Relaxed crystal structures

In10SnS14 (Pm), relaxed in r2SCAN+rVV10:
{"group": "Pm", "cell": {"a": 9.027, "b": 3.884, "c": 16.916, "beta": 100.9}, "sites": [["In", "1a", 0, 0, 0], ["In", "1a", -0.0117, 0, 0.4883], ["In", "1a", 0.2105, 0, 0.9015], ["In", "1a", 0.3798, 0, 0.1511], ["In", "1a", 0.684, 0, 0.6221], ["In", "1b", 0.043, 0.5, 0.6985], ["In", "1b", 0.1005, 0.5, 0.2414], ["In", "1b", 0.352, 0.5, 0.5539], ["In", "1b", 0.6611, 0.5, 0.0499], ["In", "1b", 0.8258, 0.5, 0.2925], ["Sn", "1a", 0.6395, 0, 0.8249], ["S", "1a", 0.1752, 0, 0.6271], ["S", "1a", 0.2786, 0, 0.2811], ["S", "1a", 0.4606, 0, 0.006], ["S", "1a", 0.4817, 0, 0.4993], ["S", "1a", 0.7592, 0, 0.3744], ["S", "1a", 0.8434, 0, 0.1053], ["S", "1a", 0.8895, 0, 0.755], ["S", "1b", 0.1289, 0.5, 0.4392], ["S", "1b", 0.1732, 0.5, 0.0977], ["S", "1b", 0.2673, 0.5, 0.818], ["S", "1b", 0.5473, 0.5, 0.6882], ["S", "1b", 0.5729, 0.5, 0.1882], ["S", "1b", 0.7896, 0.5, 0.9229], ["S", "1b", 0.8431, 0.5, 0.5674]]}

Cu2SnS3 (Cc), relaxed in r2SCAN+rVV10:
{"group": "Cc", "cell": {"a": 6.614, "b": 11.451, "c": 6.634, "beta": 109.66}, "sites": [["Sn", "4a", 0, 0.0932, 0], ["Cu", "4a", -0.0206, 0.4185, -0.0169], ["Cu", "4a", -0.0118, 0.7483, -0.0177], ["S", "4a", 0.3859, 0.0848, 0.1185], ["S", "4a", 0.3495, 0.4095, 0.0995], ["S", "4a", 0.354, 0.7614, 0.1182]]}

SnTeS4 (P-3m1), relaxed in r2SCAN+rVV10:
{"group": "P-3m1", "cell": {"a": 3.723, "c": 11.903}, "sites": [["Sn", "1a", 0, 0, 0], ["Te", "1b", 0, 0, 0.5], ["S", "2d", "1/3", "2/3", 0.1214], ["S", "2d", "1/3", "2/3", 0.6324]]}

SnS6 (P-1), relaxed in r2SCAN+rVV10:
{"group": "P-1", "cell": {"a": 6.302, "b": 6.324, "c": 16.329, "alpha": 77.31, "beta": 90.35, "gamma": 119.89}, "sites": [["Sn", "1a", 0, 0, 0], ["Sn", "2i", 0.333, 0.6669, 0], ["S", "2i", 0.3003, 0.9308, 0.093], ["S", "2i", 0.9669, 0.2642, 0.093], ["S", "2i", 0.6329, 0.5966, 0.0928], ["S", "2i", 0.5827, 0.7957, 0.2851], ["S", "2i", 0.9066, 0.792, 0.2862], ["S", "2i", 0.8127, 0.4258, 0.2903], ["S", "2i", 0.8266, 0.282, 0.4152], ["S", "2i", 0.1593, 0.2958, 0.4216], ["S", "2i", 0.4221, 0.6695, 0.4089]]}

SnS6 (P-1), relaxed in r2SCAN+rVV10:
{"group": "P-1", "cell": {"a": 6.3, "b": 6.326, "c": 31.428, "alpha": 92.19, "beta": 84.42, "gamma": 119.86}, "sites": [["Sn", "2i", 0.9507, 0.9935, 0.096], ["Sn", "2i", 0.2838, 0.6601, 0.0954], ["Sn", "2i", 0.6174, 0.3265, 0.0954], ["S", "2i", 0.2605, 0.9901, 0.1427], ["S", "2i", 0.9264, 0.3246, 0.1426], ["S", "2i", 0.5916, 0.6552, 0.1426], ["S", "2i", 0.6424, 0.9964, 0.0487], ["S", "2i", 0.9749, 0.6641, 0.0486], ["S", "2i", 0.3075, 0.3292, 0.0486], ["S", "2i", 0.5613, -0.0071, 0.2395], ["S", "2i", 0.8851, -0.011, 0.2399], ["S", "2i", 0.7901, 0.6258, 0.2425], ["S", "2i", 0.8175, 0.5729, 0.3057], ["S", "2i", 0.1508, 0.5903, 0.3086], ["S", "2i", 0.4131, 0.9545, 0.3021], ["S", "2i", 0.4442, 0.7225, 0.4585], ["S", "2i", 0.1234, 0.7347, 0.46], ["S", "2i", 0.2252, 0.0972, 0.453], ["S", "2i", 0.1811, 0.1304, 0.3898], ["S", "2i", 0.8488, 0.1163, 0.388], ["S", "2i", 0.5829, 0.7535, 0.3954]]}

SnS6 (P-1), relaxed in r2SCAN+rVV10:
{"group": "P-1", "cell": {"a": 7.304, "b": 7.315, "c": 16.768, "alpha": 80.3, "beta": 88.27, "gamma": 119.39}, "sites": [["Sn", "1a", 0, 0, 0], ["Sn", "1d", 0.5, 0, 0], ["Sn", "1c", 0, 0.5, 0], ["Sn", "1e", 0.5, 0.5, 0], ["S", "2i", 0.1375, 0.2856, 0.0884], ["S", "2i", 0.6358, 0.2825, 0.0897], ["S", "2i", 0.1359, 0.7837, 0.0897], ["S", "2i", 0.6358, 0.7834, 0.0892], ["S", "2i", 0.3034, 0.4364, 0.4032], ["S", "2i", 0.4521, 0.2579, 0.4231], ["S", "2i", 0.2306, 0.9528, 0.4827], ["S", "2i", 0.1235, 0.772, 0.3956], ["S", "2i", 0.8343, 0.7408, 0.3744], ["S", "2i", 0.8705, 0.9479, 0.2683], ["S", "2i", 0.9042, 0.2277, 0.2938], ["S", "2i", 0.2226, 0.4426, 0.2866]]}
